Relaxed structures: Fdd2 PtF4(010) on P63/mmc MoTe2(0001)

3 cells of PtF4(010) on 7 of MoTe2(0001), with [103] along [5-4-10]; the film is strained by +1.6% and −2.1% in the plane and +0.1% along its normal. The learned potential PET-MAD placed the film on the substrate, for up to three pairs of terminations. DFT then relaxed up to 6 Å on each side of the interface, with the rest of the substrate held and the rest of the film rigid, and the same atoms of each slab alone.

The strained slab of Fdd2 PtF4(010) alone (96 F and 24 Pt atoms), relaxed in r2SCAN+rVV10:
120
Lattice="-1.7729 9.2123 0 -7.0916 -6.1415 0 0 0 33.6" pbc="T T F"
F -4.066 -2.989 7.149
F -7.608 1.117 7.148
F -2.289 2.132 7.15
F -1.313 4.671 7.549
F -3.09 -0.451 7.557
F -6.638 3.639 7.554
F -5.862 -0.697 8.193
F -0.544 0.318 8.195
F -4.093 4.418 8.189
Pt -7.601 -0.122 8.544
Pt -2.281 0.898 8.55
Pt -5.831 4.989 8.548
F -5.979 -3.49 8.907
F -4.205 1.62 8.918
F -2.432 6.737 8.917
F -3.354 -2.732 9.753
F -6.896 1.365 9.754
F -1.578 2.391 9.753
F -7.603 -1.38 10.123
F -2.28 -0.364 10.125
F -5.83 3.734 10.129
Pt -6.982 -3.209 10.567
Pt -5.21 1.904 10.574
Pt -3.441 7.017 10.572
F -6.446 -4.935 11.13
F -4.671 0.179 11.132
F -2.898 5.29 11.125
F -5.364 -2.383 11.418
F -3.591 2.735 11.42
F -1.82 7.847 11.42
F -2.706 -1.798 12.223
F -7.146 -0.222 12.246
F -1.822 0.804 12.246
F -6.251 2.295 12.223
F -0.937 3.317 12.216
F -5.373 4.896 12.246
Pt -4.289 -2.769 13.036
Pt -7.835 1.325 13.036
Pt -2.516 2.349 13.036
F -4.941 -1.027 13.85
F -8.486 3.067 13.85
F -3.168 4.091 13.85
F -5.739 -3.657 13.854
F -3.966 1.461 13.854
F -2.193 6.579 13.854
F -7.507 -1.61 14.603
F -2.188 -0.586 14.603
F -6.717 1.024 14.628
F -1.398 2.048 14.628
F -5.734 3.508 14.603
F -4.944 6.142 14.628
Pt -6.066 -0.72 15.434
Pt -0.747 0.303 15.434
Pt -4.293 4.398 15.434
F -5.317 -2.253 16.24
F -3.545 2.865 16.24
F -1.772 7.983 16.24
F -6.27 -4.85 16.257
F -4.497 0.268 16.257
F -2.724 5.386 16.257
F -2.65 -1.744 17.036
F -7.16 -0.241 17.015
F -1.841 0.783 17.015
F -6.196 2.35 17.036
F -0.877 3.374 17.036
F -5.387 4.877 17.015
Pt -3.403 -0.21 17.838
Pt -6.949 3.884 17.838
Pt -1.63 4.908 17.838
F -5.827 -3.586 18.652
F -4.852 -1.098 18.656
F -4.054 1.532 18.652
F -8.398 2.996 18.656
F -3.079 4.02 18.656
F -2.281 6.65 18.652
F -7.603 -1.535 19.43
F -2.285 -0.511 19.43
F -6.62 0.949 19.405
F -1.302 1.973 19.405
F -5.831 3.583 19.43
F -4.848 6.067 19.405
Pt -6.952 -3.279 20.236
Pt -5.179 1.839 20.236
Pt -3.407 6.957 20.236
F -6.344 -4.825 21.067
F -4.571 0.293 21.067
F -2.799 5.411 21.067
F -5.466 -2.335 21.329
F -3.693 2.783 21.329
F -1.92 7.9 21.329
F -2.833 -1.769 21.703
F -6.378 2.325 21.703
F -1.06 3.349 21.703
F -7.216 -0.33 22.318
F -1.897 0.693 22.318
F -5.443 4.788 22.318
Pt -4.184 -2.668 22.849
Pt -7.729 1.426 22.849
Pt -2.411 2.45 22.849
F -4.701 -0.759 23.33
F -8.247 3.335 23.33
F -2.928 4.359 23.33
F -6.332 1.556 24.194
F -1.013 2.58 24.194
F -4.559 6.674 24.194
F -5.388 -3.332 24.254
F -3.615 1.786 24.254
F -1.842 6.904 24.254
Pt -6.701 -4.793 25.021
Pt -4.928 0.325 25.021
Pt -3.155 5.443 25.021
F -6.311 -0.806 25.547
F -0.992 0.218 25.547
F -4.538 4.312 25.547
F -3.62 -0.708 25.859
F -7.166 3.386 25.859
F -1.847 4.41 25.859
F -6.829 -3.709 26.524
F -5.056 1.409 26.524
F -3.283 6.527 26.524
